Relaxed surfaces of SnO2 (Pbcn)

Miller indices refer to the conventional cell with roughly a = 4.7 Å, b = 5.7 Å, c = 5.2 Å. A slab's termination, or an adsorbate's site, needn't be the most stable one. Unless it was free, the lattice is the bulk crystal's, which may come from another functional.

A (110) slab (24 O and 12 Sn atoms), relaxed in r2SCAN:
36
Lattice="5.238 0 0 0 7.4422 0 0 0 24.0496" pbc="T T F"
O 0.295 0.152 7.158
O 2.324 3.873 7.158
O 3.013 1.085 7.852
Sn 3.848 2.941 7.943
O 4.844 4.807 7.852
Sn 4.009 6.663 7.943
O 0.39 2.494 8.761
O 2.229 6.216 8.761
Sn 1.28 0.656 8.873
Sn 1.339 4.377 8.873
O 3.006 3.452 9.72
O 4.851 7.173 9.72
O 2.196 0.872 10.737
O 0.423 4.593 10.737
Sn 3.941 3.713 11.494
Sn 3.916 7.434 11.494
O 4.819 1.886 11.561
O 3.038 5.607 11.561
O 2.2 3.26 12.488
O 0.419 6.981 12.488
Sn 1.322 1.434 12.556
Sn 1.297 5.155 12.556
O 3.042 0.553 13.312
O 4.815 4.274 13.312
O 0.387 1.694 14.33
O 2.232 5.415 14.33
Sn 3.958 0.769 15.176
Sn 3.899 4.491 15.176
O 3.009 2.652 15.289
O 4.848 6.373 15.289
Sn 1.229 2.205 16.107
Sn 1.39 5.926 16.107
O 2.225 0.34 16.197
O 0.394 4.061 16.197
O 4.943 1.274 16.892
O 2.914 4.995 16.892

A (111) slab (32 O and 16 Sn atoms), relaxed in r2SCAN:
48
Lattice="7.0588 0 0 3.172 6.7324 0 0 0 25.7626" pbc="T T F"
O 3.312 6.238 7.19
O 7.498 5.938 7.449
O 5.35 3.891 7.572
O 2.216 3.482 8.076
Sn 5.722 0.442 8.164
Sn 7.22 4.115 8.15
O 7.197 1.972 8.312
Sn 3.847 4.814 8.47
Sn 2.096 1.515 8.73
O 4.17 1.568 8.992
O 5.189 6.325 9.292
O 9.47 5.978 9.696
O 7.123 4.317 10.17
O 4.342 4.094 10.415
O 2.124 2.134 10.666
Sn 4.165 2.189 11.074
Sn 5.707 5.542 11.124
O 6.168 1.713 11.193
O 4.067 0.129 11.479
Sn 9.25 6.374 11.641
Sn 7.645 3.038 11.673
O 4.206 6.468 12.122
O 9.06 4.462 12.296
O 6.254 4.255 12.664
O 3.977 2.478 13.099
O 1.171 2.27 13.466
O 6.025 0.265 13.64
Sn 0.981 0.359 14.121
Sn 2.586 3.694 14.09
O 6.164 6.603 14.283
Sn 4.524 1.191 14.639
O 4.062 5.019 14.57
Sn 6.066 4.543 14.689
O 8.107 4.598 15.097
O 5.889 2.638 15.347
O 3.108 2.415 15.592
O 0.761 0.754 16.067
O 5.042 0.408 16.471
O 6.061 5.165 16.771
Sn 8.134 5.218 17.032
Sn 6.384 1.918 17.292
O 3.034 4.761 17.45
Sn 3.011 2.617 17.612
Sn 4.509 6.29 17.599
O 8.015 3.251 17.687
O 4.881 2.841 18.191
O 2.733 0.794 18.314
O 6.918 0.495 18.573

A (021) slab (40 O and 20 Sn atoms), relaxed in r2SCAN:
60
Lattice="4.7319 0 0 0 11.9475 0 0 0 26.1846" pbc="T T F"
O 0.731 4.941 7.016
O 1.635 10.914 7.016
O 1.01 2.004 7.12
O 1.356 7.978 7.12
Sn 2.194 0.631 7.908
Sn 0.172 6.604 7.908
Sn 0.1 3.43 8.174
Sn 2.266 9.404 8.174
O 3.404 2.069 8.829
O 3.602 5.116 8.766
O 3.694 8.043 8.829
O 3.495 11.09 8.766
O 1.257 0.697 9.723
O 1.109 6.671 9.723
O 1.279 3.626 9.827
O 1.087 9.6 9.827
Sn 2.417 5.262 10.387
Sn 4.68 11.236 10.387
Sn 2.371 2.093 10.746
Sn 4.727 8.067 10.746
O 3.486 3.723 11.312
O 3.612 9.697 11.312
O 3.623 0.678 11.475
O 3.475 6.652 11.475
O 1.325 5.289 12.194
O 1.041 11.263 12.194
O 1.091 2.224 12.337
O 1.275 8.198 12.337
Sn 0.022 3.89 12.901
Sn 2.344 9.864 12.901
Sn 4.71 0.702 13.284
Sn 2.388 6.676 13.284
O 3.641 2.368 13.847
O 3.457 8.342 13.847
O 3.691 5.278 13.99
O 3.407 11.251 13.99
O 1.109 3.915 14.71
O 1.257 9.889 14.71
O 1.246 0.87 14.873
O 1.12 6.844 14.873
Sn 2.361 2.5 15.439
Sn 0.005 8.473 15.439
Sn 0.051 5.305 15.798
Sn 2.314 11.278 15.798
O 3.453 0.966 16.358
O 3.645 6.94 16.358
O 3.475 3.896 16.462
O 3.623 9.87 16.462
O 1.328 2.523 17.355
O 1.236 5.451 17.419
O 1.038 8.497 17.355
O 1.129 11.425 17.419
Sn 4.632 1.163 18.01
Sn 2.466 7.137 18.01
Sn 2.538 3.962 18.276
Sn 4.56 9.936 18.276
O 3.722 2.588 19.064
O 3.376 8.562 19.064
O 3.097 5.626 19.168
O 4.001 11.6 19.168

A (010) slab (16 O and 8 Sn atoms), relaxed in r2SCAN:
24
Lattice="4.7319 0 0 0 5.238 0 0 0 24.5314" pbc="T T F"
O 3.525 2.802 7.094
O 1.207 5.055 7.094
Sn 2.366 1.309 7.674
Sn 0 3.928 8.347
O 3.641 0.341 8.834
O 1.091 2.278 8.834
O 3.64 3.014 9.993
O 1.092 4.843 9.993
Sn 0 1.309 10.384
Sn 2.366 3.928 11.29
O 3.452 0.408 11.666
O 1.28 2.211 11.666
O 3.452 3.027 12.866
O 1.28 4.83 12.866
Sn 2.366 1.309 13.242
Sn 0 3.928 14.148
O 3.64 0.395 14.539
O 1.092 2.224 14.539
O 3.641 2.96 15.697
O 1.091 4.897 15.697
Sn 0 1.309 16.184
Sn 2.366 3.928 16.857
O 3.525 0.183 17.438
O 1.207 2.436 17.438
